Relaxed structures from a DFT study of Ti substituting for Si at the coherent interface of C54 TiSi2(001) with O-terminated α-quartz SiO2(0001)

They can include metastable forms and reference structures, such as a clean host or a free molecule. Learned potentials proposed many of the starting structures, and made any amorphous part.

A periodic cell (O36Si53Ti19), relaxed in r2SCAN with the first 18 atoms held:
108
Lattice="7.1153 4.1324 0 -7.1577 4.1324 0 -1.769 0.4366 24.2586" pbc="T T T"
Si -3.811 5.605 0.044
Si -1.422 1.471 0.061
Si 0.935 5.606 0.055
Si -5.928 4.084 0.247
Si -1.172 4.086 0.249
Si 3.59 4.079 0.243
Si -2.284 0.858 21.632
Si -4.676 4.954 21.62
Si 0.068 4.98 21.626
O -5.15 3.595 22.317
O -0.385 3.609 22.315
O -2.787 7.751 22.315
O -2.396 1.996 22.814
O -4.781 6.104 22.794
O -0.05 6.122 22.802
Ti -5.499 3.092 24.097
Ti -0.74 3.095 24.093
Ti -3.137 7.232 24.092
Ti -0.176 0.667 2.187
Si -2.57 2.063 2.243
Si 2.191 2.06 2.237
Ti -2.58 4.8 2.19
Ti 2.181 4.799 2.185
Si -0.212 6.197 2.239
Si -4.95 3.371 2.269
Si -0.189 3.372 2.271
Si 4.567 3.374 2.271
Si 2.168 3.402 4.348
Si -0.14 2.041 4.369
Si -2.603 3.405 4.359
Ti -4.944 4.79 4.376
Ti -0.198 4.799 4.376
Ti 4.566 4.797 4.382
Si -2.545 6.177 4.381
Si 2.22 6.172 4.372
Si -0.246 7.537 4.352
Si 0.979 1.3 6.482
Ti -1.376 2.717 6.488
Ti 3.371 2.72 6.507
Si -3.722 4.121 6.518
Si 1.03 4.118 6.467
Si 5.789 4.109 6.508
Si -1.425 5.463 6.503
Si 3.337 5.471 6.508
Ti 0.982 6.851 6.487
Si -1.368 1.309 8.621
Ti 0.981 2.715 8.565
Si -6.122 4.093 8.635
Si -1.356 4.114 8.634
Si 3.389 4.124 8.643
Si 0.98 5.444 8.594
Si -3.784 5.471 8.639
Ti -3.708 2.701 8.672
Ti -1.397 6.847 8.662
Si 2.077 2.027 10.692
Si -5.005 3.366 10.693
Si -0.279 3.358 10.685
Si 4.53 3.494 10.727
Si -0.085 6.001 10.683
Ti 2.14 4.731 10.815
Ti -2.624 4.809 10.799
Ti -0.122 0.631 10.879
Si -2.435 2.004 10.88
Si 3.19 2.936 12.566
Ti -4.967 4.719 12.711
O -6.997 4.682 12.949
Si -2.574 2.88 13.025
O 2.412 4.445 13
O -2.605 4.574 13.102
O -4.186 2.778 13.711
O -2.852 7.069 13.852
O -1.281 2.518 14.002
Si -0.233 1.301 14.326
Si 2.555 5.41 14.315
Si -2.483 5.621 14.411
O 1.27 1.641 14.937
O -1.035 5.628 15.028
O 3.844 5.183 15.196
O 1.353 5.138 15.316
O -7.995 4.551 15.539
O -3.502 5 15.489
Si -0.015 5.117 16.153
Si -4.951 5.195 16.163
Si 4.891 4.802 16.328
O -0.427 3.666 16.726
O -5.396 3.755 16.712
O -2.73 7.57 17.013
O -2.159 1.866 17.401
O 0.036 6.085 17.43
O -4.894 6.198 17.41
Si -1.308 3.107 17.981
Si -6.178 3.154 18.006
Si 3.313 3.068 18.125
O -2.309 4.235 18.559
O -7.15 4.265 18.638
O 2.442 4.33 18.589
O -5.149 2.652 19.143
O -0.353 2.631 19.189
O -3.015 6.608 19.356
Si -2.319 5.24 19.844
Si -7.043 5.358 19.836
Si 2.472 5.399 19.811
O -5.525 5.473 20.341
O -3.138 1.389 20.355
O -0.818 5.474 20.355
O 1.571 4.907 21.045
O -3.172 4.7 21.09
O -7.928 4.897 21.089

A periodic cell (O36Si52Ti20), relaxed in r2SCAN with the first 18 atoms held:
108
Lattice="7.1153 4.1324 0 -7.1577 4.1324 0 -1.769 0.4366 24.2586" pbc="T T T"
Si -3.811 5.605 0.044
Si -1.422 1.471 0.061
Si 0.935 5.606 0.055
Si -5.928 4.084 0.247
Si -1.172 4.086 0.249
Si 3.59 4.079 0.243
Si -2.284 0.858 21.632
Si -4.676 4.954 21.62
Si 0.068 4.98 21.626
O -5.15 3.595 22.317
O -0.385 3.609 22.315
O -2.787 7.751 22.315
O -2.396 1.996 22.814
O -4.781 6.104 22.794
O -0.05 6.122 22.802
Ti -5.499 3.092 24.097
Ti -0.74 3.095 24.093
Ti -3.137 7.232 24.092
Ti -0.171 0.689 2.197
Si -2.565 2.087 2.248
Si 2.195 2.08 2.244
Ti -2.571 4.819 2.197
Ti 2.188 4.818 2.19
Si -0.206 6.217 2.245
Si -4.943 3.396 2.276
Si -0.185 3.394 2.279
Si 4.571 3.389 2.275
Si -0.147 2.074 4.388
Si -2.596 3.428 4.375
Si 2.163 3.428 4.36
Ti -4.949 4.82 4.388
Ti -0.193 4.823 4.388
Ti 4.565 4.819 4.382
Si -2.54 6.199 4.387
Si 2.22 6.202 4.373
Si -0.248 7.567 4.363
Si 0.98 1.366 6.508
Ti -1.372 2.755 6.535
Ti 3.38 2.761 6.511
Si 1.039 4.148 6.5
Si -3.718 4.174 6.514
Si 5.79 4.166 6.508
Si -1.411 5.492 6.516
Si 3.336 5.497 6.499
Ti 0.99 6.894 6.491
Ti -3.695 2.747 8.624
Ti 0.988 2.755 8.648
Si -6.133 4.148 8.623
Si 3.385 4.169 8.641
Si 0.99 5.509 8.6
Ti -1.398 6.905 8.626
Si -1.369 1.356 8.705
Si -1.367 4.165 8.677
Si -3.808 5.534 8.67
Si -4.937 3.435 10.627
Si 4.511 3.447 10.727
Si -0.118 6.133 10.654
Si -2.585 1.926 10.844
Si 2.199 2.091 10.819
Si -0.158 3.578 10.764
Ti -2.618 4.859 10.814
Ti -0.058 0.645 10.916
Ti 2.152 4.841 10.876
Si -1.498 3.034 12.527
Ti 3.284 3.136 12.807
Ti -4.956 4.476 12.777
O -6.935 4.646 12.941
O 2.25 4.741 12.963
O -2.46 4.365 13.107
O -0.763 2.645 13.959
O -4.944 3.017 14.012
O -2.721 6.77 14.117
Si 2.461 5.636 14.35
Si 0.007 1.277 14.362
Si -2.266 5.296 14.49
O 4 5.419 14.825
O -0.747 5.34 14.945
O -5.604 5.593 14.909
O -0.781 0.525 15.541
O -3.227 4.708 15.646
O 1.65 4.919 15.569
Si 4.843 4.947 16.124
Si -4.723 5.002 16.189
Si 0.175 4.958 16.21
O -0.302 3.551 16.82
O 4.286 3.613 16.809
O -5.325 3.652 16.788
O -2.261 1.946 17.276
O 0.035 6.028 17.408
O -4.747 6.087 17.373
Si -1.334 3.065 17.977
Si 3.358 3.089 18.02
Si 0.931 7.213 18.031
O -2.295 4.224 18.555
O 2.407 4.237 18.624
O -7.159 4.193 18.656
O -0.456 2.533 19.217
O -5.183 2.575 19.19
O -2.859 6.664 19.201
Si -7.062 5.292 19.845
Si -2.291 5.278 19.793
Si 2.464 5.324 19.826
O -3.138 1.354 20.347
O -5.545 5.456 20.346
O -0.793 5.469 20.344
O -3.175 4.79 21.049
O -7.921 4.851 21.126
O 1.585 4.865 21.09

A periodic cell (O36Si52Ti20, net moment 0.6 μB), relaxed in r2SCAN with the first 18 atoms held:
108
Lattice="7.1153 4.1324 0 -7.1577 4.1324 0 -1.769 0.4366 24.2586" pbc="T T T"
Si -3.811 5.605 0.044
Si -1.422 1.471 0.061
Si 0.935 5.606 0.055
Si -5.928 4.084 0.247
Si -1.172 4.086 0.249
Si 3.59 4.079 0.243
Si -2.284 0.858 21.632
Si -4.676 4.954 21.62
Si 0.068 4.98 21.626
O -5.15 3.595 22.317
O -0.385 3.609 22.315
O -2.787 7.751 22.315
O -2.396 1.996 22.814
O -4.781 6.104 22.794
O -0.05 6.122 22.802
Ti -5.499 3.092 24.097
Ti -0.74 3.095 24.093
Ti -3.137 7.232 24.092
Ti -0.164 0.678 2.201
Si 2.206 2.072 2.248
Ti -2.566 4.809 2.198
Ti 2.193 4.808 2.197
Si -2.556 2.071 2.255
Si -4.939 3.385 2.281
Si -0.182 3.384 2.284
Si 4.574 3.381 2.28
Si -0.199 6.2 2.253
Si -0.109 2.056 4.397
Si -2.564 3.41 4.374
Si 2.189 3.413 4.372
Ti -4.92 4.808 4.398
Ti -0.158 4.804 4.406
Ti 4.606 4.796 4.398
Si -2.501 6.182 4.393
Si 2.257 6.181 4.388
Si -0.214 7.548 4.379
Si 1.026 1.361 6.545
Ti -1.339 2.73 6.53
Ti 3.431 2.734 6.513
Si 1.073 4.125 6.537
Si 5.846 4.119 6.543
Si -3.686 4.152 6.512
Si 3.379 5.448 6.524
Si -1.371 5.481 6.547
Ti 1.031 6.874 6.51
Ti -3.629 2.719 8.614
Si -6.065 4.125 8.643
Si -3.71 5.508 8.636
Si 1.156 5.496 8.613
Si -1.276 1.356 8.688
Ti 1.055 2.78 8.701
Si -1.395 4.116 8.651
Si 3.552 4.09 8.676
Ti -1.273 6.823 8.73
Si -4.971 3.239 10.625
Si -0.136 4.47 10.635
Ti -0.037 0.708 10.835
Si -2.462 1.894 10.776
Si 2.18 1.954 10.761
Ti 2.351 4.726 10.808
Ti -2.714 4.751 10.808
Si -2.355 7.53 10.868
Ti 0.228 6.64 12.105
Si -1.374 3.21 12.354
Si 3.301 2.874 12.587
Ti -4.924 4.507 12.705
O -7.031 4.487 12.932
O 2.502 4.328 13.014
O -2.617 4.28 13.145
O 1.685 6.723 13.641
O -0.629 2.704 13.754
O -2.931 6.793 13.978
Si -0.06 1.274 14.267
Si 2.362 5.4 14.258
Si -2.421 5.333 14.43
O -5.673 5.47 14.841
O -0.887 5.451 14.872
O 3.815 5.647 14.922
O -0.94 0.634 15.444
O 1.488 4.724 15.452
O -3.317 4.737 15.627
Si 0.041 4.934 16.117
Si 4.713 5.01 16.111
Si -4.816 4.994 16.174
O -0.512 3.547 16.706
O -5.382 3.612 16.733
O 4.172 3.616 16.703
O 0.006 5.984 17.341
O -4.839 6.085 17.346
O -2.336 1.881 17.367
Si -1.393 3.037 17.976
Si 3.315 3.072 17.969
Si 0.897 7.162 17.995
O -7.171 4.154 18.634
O -2.331 4.185 18.591
O 2.391 4.21 18.619
O -0.408 2.518 19.137
O -2.853 6.639 19.104
O 1.915 6.668 19.139
Si -7.057 5.274 19.809
Si -2.295 5.284 19.785
Si 2.46 5.306 19.813
O -3.148 1.348 20.344
O -5.544 5.428 20.327
O -0.794 5.472 20.333
O -3.172 4.83 21.052
O -7.932 4.864 21.09
O 1.579 4.86 21.078

A periodic cell (O36Si52Ti20, net moment 1.3 μB), relaxed in r2SCAN with the first 18 atoms held:
108
Lattice="7.1153 4.1324 0 -7.1577 4.1324 0 -1.769 0.4366 24.2586" pbc="T T T"
Si -3.811 5.605 0.044
Si -1.422 1.471 0.061
Si 0.935 5.606 0.055
Si -5.928 4.084 0.247
Si -1.172 4.086 0.249
Si 3.59 4.079 0.243
Si -2.284 0.858 21.632
Si -4.676 4.954 21.62
Si 0.068 4.98 21.626
O -5.15 3.595 22.317
O -0.385 3.609 22.315
O -2.787 7.751 22.315
O -2.396 1.996 22.814
O -4.781 6.104 22.794
O -0.05 6.122 22.802
Ti -5.499 3.092 24.097
Ti -0.74 3.095 24.093
Ti -3.137 7.232 24.092
Ti -0.188 0.635 2.196
Si 2.183 2.026 2.243
Ti -2.587 4.766 2.198
Ti 2.171 4.767 2.19
Si -0.217 6.165 2.25
Si -2.575 2.032 2.257
Si -4.961 3.339 2.276
Si -0.203 3.336 2.273
Si 4.555 3.342 2.275
Si -0.136 2.008 4.393
Si -2.582 3.359 4.379
Si 2.156 3.36 4.361
Ti -4.943 4.755 4.39
Ti -0.176 4.751 4.383
Ti 4.572 4.753 4.397
Si -2.531 6.127 4.383
Si 2.232 6.128 4.386
Si -0.238 7.497 4.371
Si 0.981 1.265 6.524
Ti 3.386 2.663 6.495
Si -3.738 4.049 6.507
Si 1.044 4.047 6.514
Si 5.792 4.066 6.527
Si -1.408 5.384 6.497
Si 3.326 5.362 6.543
Ti 0.99 6.786 6.508
Ti -1.38 2.624 6.551
Ti -3.678 2.642 8.636
Si -6.114 4.043 8.646
Si -1.325 4.05 8.64
Si -3.703 5.414 8.591
Si 0.974 5.404 8.646
Ti -1.354 6.762 8.605
Ti 1.006 2.649 8.67
Si 3.481 3.971 8.721
Si -1.382 1.188 8.803
Si -5.002 3.222 10.665
Ti -2.652 4.579 10.727
Si -4.732 6.126 10.688
Si -0.169 3.521 10.771
Ti 2.153 4.688 10.825
Si -0.153 6.089 10.781
Si -2.691 1.782 10.934
Ti -7.106 4.819 10.956
Ti -2.388 7.472 11.064
Si -1.565 3.027 12.513
Si 2.758 2.915 12.817
Ti -4.917 4.434 12.756
O -2.566 4.407 13.026
O -6.857 4.762 12.995
O 2.175 4.458 13.14
O -2.77 6.971 13.397
O -5.04 2.892 13.858
O -0.928 2.675 13.983
Si -2.417 5.569 14.217
Si -0.098 1.341 14.4
Si 2.349 5.556 14.379
O -0.967 5.64 14.87
O 3.843 5.465 14.957
O 1.256 1.687 15.206
O -0.946 0.456 15.446
O -3.455 5.116 15.368
O 1.415 4.972 15.559
Si -0.07 5.126 16.135
Si 4.762 4.938 16.164
Si -4.837 5.142 16.219
O -5.268 3.678 16.73
O -0.585 3.723 16.72
O 4.205 3.575 16.796
O -2.261 1.892 17.352
O -0.075 6.173 17.357
O -4.739 6.041 17.539
Si -6.179 3.139 17.973
Si -1.402 3.108 17.977
Si 3.354 3.096 18.085
O -2.384 4.226 18.598
O -7.107 4.295 18.59
O 2.407 4.258 18.646
O -5.218 2.584 19.145
O -0.409 2.617 19.152
O -2.817 6.716 19.246
Si -2.298 5.298 19.818
Si -7.048 5.364 19.806
Si 2.452 5.363 19.829
O -0.787 5.455 20.335
O -3.156 1.393 20.366
O -5.543 5.488 20.357
O -3.169 4.81 21.077
O -7.939 4.889 21.059
O 1.585 4.892 21.095

A slab (O36Si52Ti20, net moment 1.3 μB), relaxed in r2SCAN with the first 18 atoms held:
108
Lattice="7.1153 4.1324 0 -7.1577 4.1324 0 0 0 37.04" pbc="T T F"
Si -4.676 4.954 15.169
Si 0.068 4.98 15.175
Si 4.831 4.99 15.181
O -5.15 3.595 15.866
O -0.385 3.609 15.864
O 4.371 3.619 15.863
O 2.377 1.972 16.343
O -2.396 1.996 16.363
O -0.05 6.122 16.351
Ti -0.74 3.095 17.642
Ti 4.021 3.1 17.641
Ti 1.616 7.224 17.646
Si -3.191 1.908 17.869
Si 1.578 1.91 17.852
Si -0.834 6.043 17.862
Si -0.539 0.388 18.054
Si -2.941 4.523 18.057
Si 1.821 4.516 18.051
O -0.459 1.626 6.485
O -2.864 5.767 6.49
O 1.908 5.769 6.486
O -0.681 2.887 7.468
O 4.079 2.896 7.475
O 1.686 7.029 7.472
Si -0.055 1.503 8.044
Si -2.457 5.64 8.049
Si 2.308 5.642 8.046
O 1.453 1.465 8.557
O -0.947 5.593 8.555
O 3.814 5.597 8.562
O -0.905 0.632 9.105
O -3.308 4.773 9.112
O 1.453 4.772 9.104
Si -4.786 4.984 9.725
Si -0.023 4.98 9.719
Si 4.736 4.978 9.725
O -5.322 3.572 10.291
O -0.554 3.564 10.284
O 4.197 3.567 10.293
O -2.348 1.848 10.997
O 2.395 1.857 10.995
O 0 5.983 10.992
Si -1.418 3.038 11.55
Si 3.328 3.041 11.557
Si 0.926 7.173 11.554
O 0.027 0.053 12.186
O -2.356 4.189 12.173
O 2.397 4.193 12.188
O -0.422 2.545 12.725
O 4.318 2.538 12.732
O 1.922 6.679 12.728
Si 0.103 1.162 13.361
Si -2.298 5.289 13.354
Si 2.457 5.301 13.364
O 1.61 1.321 13.904
O -0.797 5.472 13.904
O 3.959 5.484 13.915
O -0.771 0.734 14.65
O -3.164 4.827 14.638
O 1.584 4.858 14.649
Ti -4.342 5.248 20.009
Ti 0.417 5.247 20.002
Ti 5.174 5.247 20.006
Si -4.333 2.511 20.067
Si 0.424 2.51 20.053
Si -1.959 3.822 20.086
Si 2.795 3.821 20.092
Si -1.977 6.646 20.061
Si 0.398 7.953 20.084
Ti 0.44 1.112 22.198
Si -1.911 2.494 22.2
Si 2.854 2.487 22.212
Si -4.37 3.853 22.183
Si 0.393 3.852 22.17
Si 5.139 3.861 22.182
Ti -1.963 5.246 22.204
Ti 2.795 5.242 22.215
Si 0.447 6.622 22.196
Si -0.802 1.759 24.319
Ti -3.148 3.175 24.331
Ti 1.606 3.175 24.322
Si -5.497 4.571 24.335
Si -0.74 4.559 24.312
Si 1.571 5.921 24.34
Ti -0.792 7.297 24.309
Si 4.021 4.583 24.367
Si -3.197 5.888 24.353
Ti -0.809 3.187 26.434
Si 6.429 4.524 26.434
Si -0.787 5.894 26.435
Si 1.591 1.787 26.46
Ti 3.985 3.145 26.487
Si 1.621 4.582 26.474
Si 3.883 5.963 26.546
Ti 1.575 7.315 26.485
Si -3.2 4.478 26.56
Si 0.356 2.484 28.465
Si -1.789 6.559 28.529
Ti -1.81 1.064 28.553
Si 2.846 4.198 28.55
Ti 0.365 5.158 28.639
Si -2.012 3.946 28.692
Ti -4.33 5.513 28.655
Si 0.47 7.89 28.807
Ti -4.273 2.66 28.966
Si 1.629 3.252 30.301
Ti -0.02 1.388 30.627
Si -2.362 2.444 30.621

A slab (O36Si52Ti20, net moment 2.2 μB), relaxed in r2SCAN with the first 18 atoms held:
108
Lattice="7.1153 4.1324 0 -7.1577 4.1324 0 0 0 37.04" pbc="T T F"
Si -4.676 4.954 15.169
Si 0.068 4.98 15.175
Si 4.831 4.99 15.181
O -5.15 3.595 15.866
O -0.385 3.609 15.864
O 4.371 3.619 15.863
O 2.377 1.972 16.343
O -2.396 1.996 16.363
O -0.05 6.122 16.351
Ti -0.74 3.095 17.642
Ti 4.021 3.1 17.641
Ti 1.616 7.224 17.646
Si -3.191 1.908 17.869
Si 1.578 1.91 17.852
Si -0.834 6.043 17.862
Si -0.539 0.388 18.054
Si -2.941 4.523 18.057
Si 1.821 4.516 18.051
O -0.459 1.624 6.486
O -2.864 5.769 6.492
O 1.91 5.769 6.487
O -0.681 2.887 7.468
O 4.08 2.898 7.477
O 1.687 7.029 7.473
Si -0.055 1.503 8.046
Si 2.309 5.642 8.048
Si -2.456 5.642 8.051
O 1.453 1.464 8.557
O -0.946 5.593 8.556
O 3.815 5.598 8.565
O -0.905 0.632 9.107
O -3.308 4.776 9.114
O 1.453 4.772 9.105
Si -4.786 4.985 9.726
Si -0.023 4.98 9.721
Si 4.736 4.978 9.727
O -5.322 3.573 10.293
O -0.554 3.565 10.284
O 4.198 3.566 10.294
O -2.347 1.847 10.999
O 2.393 1.858 10.996
O 0.001 5.983 10.993
Si -1.418 3.039 11.551
Si 3.328 3.042 11.558
Si 0.926 7.174 11.555
O 0.027 0.054 12.185
O -2.357 4.19 12.173
O 2.397 4.195 12.188
O -0.422 2.547 12.727
O 4.317 2.539 12.734
O 1.921 6.68 12.73
Si 0.103 1.163 13.361
Si -2.299 5.29 13.355
Si 2.457 5.302 13.365
O 1.61 1.321 13.903
O -0.797 5.473 13.904
O 3.959 5.485 13.915
O -0.771 0.734 14.65
O -3.164 4.827 14.639
O 1.584 4.858 14.649
Ti -4.343 5.245 20.007
Ti 0.415 5.245 20.003
Ti 5.176 5.246 20.009
Si -4.336 2.509 20.061
Si 0.425 2.511 20.059
Si -1.961 3.817 20.089
Si 2.796 3.818 20.088
Si -1.977 6.642 20.06
Si 0.396 7.951 20.085
Ti 0.444 1.106 22.201
Si -1.912 2.484 22.206
Si 2.846 2.49 22.203
Si -4.372 3.848 22.182
Si 0.389 3.853 22.178
Si 5.148 3.853 22.177
Ti -1.964 5.242 22.208
Ti 2.791 5.244 22.202
Si 0.456 6.624 22.203
Si -0.791 1.743 24.322
Ti -3.139 3.197 24.331
Ti 1.604 3.163 24.327
Si -5.489 4.561 24.342
Si -0.729 4.596 24.338
Si 4.018 4.566 24.313
Si -3.193 5.901 24.342
Ti -0.787 7.296 24.321
Si 1.566 5.913 24.35
Ti -0.811 3.159 26.403
Ti 3.989 3.183 26.439
Si 3.91 5.923 26.422
Si 1.619 1.775 26.474
Si 1.647 4.525 26.481
Si 6.373 4.467 26.506
Si -0.832 5.929 26.518
Ti 1.595 7.316 26.523
Si -3.124 4.608 26.565
Si 0.384 2.476 28.443
Ti -1.922 1.295 28.517
Si -1.848 4.034 28.617
Ti 0.515 5.175 28.636
Si 2.807 6.502 28.609
Si 2.905 3.933 28.652
Ti -4.494 5.157 28.725
Ti -1.996 6.625 28.799
Si 0.277 7.911 28.791
Si -2.876 2.897 30.415
Si 1.565 3.071 30.377
Ti -0.364 1.405 30.538

A slab (O36Si52Ti20, net moment 2 μB), relaxed in r2SCAN with the first 18 atoms held:
108
Lattice="7.1153 4.1324 0 -7.1577 4.1324 0 0 0 37.04" pbc="T T F"
Si -4.676 4.954 15.169
Si 0.068 4.98 15.175
Si 4.831 4.99 15.181
O -5.15 3.595 15.866
O -0.385 3.609 15.864
O 4.371 3.619 15.863
O 2.377 1.972 16.343
O -2.396 1.996 16.363
O -0.05 6.122 16.351
Ti -0.74 3.095 17.642
Ti 4.021 3.1 17.641
Ti 1.616 7.224 17.646
Si -3.191 1.908 17.869
Si 1.578 1.91 17.852
Si -0.834 6.043 17.862
Si -0.539 0.388 18.054
Si -2.941 4.523 18.057
Si 1.821 4.516 18.051
O -0.46 1.628 6.485
O -2.863 5.768 6.491
O 1.909 5.768 6.486
O -0.68 2.889 7.469
O 4.08 2.896 7.476
O 1.687 7.028 7.471
Si -0.054 1.504 8.045
Si -2.456 5.641 8.05
Si 2.309 5.642 8.047
O 1.453 1.464 8.556
O -0.946 5.594 8.556
O 3.815 5.598 8.563
O -0.905 0.633 9.106
O -3.307 4.774 9.113
O 1.454 4.772 9.104
Si -4.785 4.985 9.725
Si -0.023 4.981 9.72
Si 4.737 4.978 9.726
O -5.321 3.573 10.293
O -0.553 3.565 10.285
O 4.2 3.567 10.294
O -2.347 1.848 10.998
O 2.394 1.859 10.994
O 0.002 5.983 10.993
Si -1.417 3.039 11.551
Si 3.329 3.042 11.557
Si 0.927 7.174 11.555
O 0.027 0.054 12.186
O -2.356 4.19 12.172
O 2.398 4.196 12.187
O -0.422 2.546 12.727
O 4.317 2.539 12.733
O 1.922 6.681 12.73
Si 0.103 1.163 13.361
Si -2.299 5.29 13.355
Si 2.457 5.302 13.364
O 1.61 1.321 13.904
O -0.797 5.473 13.904
O 3.959 5.485 13.915
O -3.164 4.827 14.638
O 1.583 4.858 14.648
O -0.771 0.734 14.65
Ti -4.344 5.244 20.007
Ti 0.415 5.244 20.005
Ti 5.174 5.244 20.008
Si -4.336 2.51 20.061
Si 0.425 2.507 20.058
Si -1.963 3.814 20.088
Si 2.796 3.818 20.085
Si -1.979 6.64 20.061
Si 0.396 7.952 20.09
Ti 0.431 1.113 22.21
Si -1.907 2.484 22.206
Si 2.848 2.488 22.198
Si 5.141 3.85 22.186
Si -4.365 3.853 22.176
Si 0.383 3.853 22.18
Ti -1.965 5.239 22.202
Ti 2.798 5.239 22.201
Si 0.439 6.62 22.201
Ti -3.147 3.172 24.319
Ti 1.609 3.164 24.311
Si -5.504 4.561 24.319
Si -0.731 4.581 24.33
Si 4.026 4.579 24.335
Si -3.195 5.907 24.331
Si 1.565 5.901 24.324
Ti -0.792 7.305 24.334
Si -0.798 1.762 24.368
Si 1.647 4.542 26.434
Ti 1.6 7.294 26.438
Si -3.161 1.825 26.482
Si 1.641 1.756 26.451
Ti -0.76 3.212 26.469
Ti 4.034 3.161 26.466
Si -3.123 4.544 26.468
Si -0.766 5.974 26.542
Si 6.454 4.507 26.57
Si 0.374 2.156 28.469
Si 2.833 3.932 28.521
Ti 0.411 4.947 28.641
Ti -4.275 5.298 28.645
Ti 5.081 5.289 28.635
Si 2.625 6.419 28.582
Si -1.973 4.145 28.656
Si -1.797 6.64 28.696
Ti 0.454 7.899 28.894
Si 1.669 3.004 30.306
Si -3.309 3.203 30.35
Ti -0.82 2.868 30.567

A slab (O36Si52Ti20), relaxed in r2SCAN with the first 18 atoms held:
108
Lattice="7.1153 4.1324 0 -7.1577 4.1324 0 0 0 37.04" pbc="T T F"
Si -4.676 4.954 15.169
Si 0.068 4.98 15.175
Si 4.831 4.99 15.181
O -5.15 3.595 15.866
O -0.385 3.609 15.864
O 4.371 3.619 15.863
O 2.377 1.972 16.343
O -2.396 1.996 16.363
O -0.05 6.122 16.351
Ti -0.74 3.095 17.642
Ti 4.021 3.1 17.641
Ti 1.616 7.224 17.646
Si -3.191 1.908 17.869
Si 1.578 1.91 17.852
Si -0.834 6.043 17.862
Si -0.539 0.388 18.054
Si -2.941 4.523 18.057
Si 1.821 4.516 18.051
O -0.46 1.626 6.484
O -2.864 5.767 6.49
O 1.909 5.77 6.485
O -0.681 2.888 7.468
O 4.079 2.896 7.475
O 1.687 7.029 7.472
Si -0.055 1.504 8.044
Si -2.457 5.641 8.049
Si 2.308 5.641 8.046
O 1.453 1.464 8.556
O -0.947 5.593 8.555
O 3.814 5.597 8.562
O -0.905 0.633 9.105
O -3.308 4.774 9.111
O 1.453 4.772 9.104
Si -4.786 4.984 9.724
Si -0.024 4.98 9.719
Si 4.736 4.978 9.725
O -5.322 3.573 10.291
O -0.554 3.565 10.284
O 4.199 3.567 10.293
O -2.348 1.848 10.997
O 2.395 1.857 10.994
O 0 5.983 10.992
Si -1.418 3.038 11.55
Si 3.329 3.042 11.556
Si 0.926 7.173 11.554
O 0.027 0.053 12.185
O -2.357 4.189 12.173
O 2.397 4.194 12.187
O -0.422 2.546 12.726
O 4.318 2.538 12.732
O 1.922 6.679 12.728
Si 0.103 1.162 13.361
Si -2.298 5.289 13.355
Si 2.457 5.301 13.364
O 1.61 1.32 13.903
O -0.797 5.472 13.904
O 3.959 5.484 13.915
O -0.771 0.734 14.65
O -3.164 4.827 14.639
O 1.584 4.858 14.648
Ti -4.346 5.245 20.006
Ti 0.415 5.243 20.004
Ti 5.173 5.244 20.006
Si -4.337 2.51 20.058
Si 0.424 2.506 20.056
Si -1.962 3.819 20.089
Si 2.796 3.819 20.087
Si -1.978 6.641 20.061
Si 0.394 7.949 20.085
Ti 0.436 1.107 22.201
Si -1.913 2.485 22.198
Si 2.84 2.491 22.2
Si 0.39 3.85 22.179
Si -4.376 3.851 22.179
Si 5.142 3.855 22.179
Ti -1.966 5.242 22.207
Ti 2.79 5.243 22.201
Si 0.448 6.622 22.198
Si -0.796 1.762 24.331
Ti -3.149 3.179 24.32
Ti 1.608 3.172 24.332
Si -5.5 4.571 24.334
Si -0.736 4.566 24.325
Si 4.018 4.583 24.327
Si -3.199 5.91 24.33
Si 1.564 5.906 24.338
Ti -0.791 7.296 24.32
Ti -0.803 3.191 26.446
Ti 4.029 3.157 26.446
Si -0.7 0.416 26.458
Si 1.589 1.777 26.478
Si -3.131 4.586 26.486
Si 1.638 4.568 26.478
Si -0.799 5.892 26.485
Si 3.927 5.93 26.459
Ti 1.592 7.306 26.476
Si 0.351 2.491 28.522
Si 2.875 3.854 28.523
Si -2.103 3.884 28.641
Ti 5.171 5.238 28.573
Si -1.828 6.59 28.637
Si -4.344 2.57 28.656
Ti 0.468 5.205 28.66
Ti -4.4 5.272 28.66
Si 0.412 7.906 28.658
Ti -0.084 1.159 30.518
Si 1.612 3.174 30.466
Ti 3.31 5.189 30.518
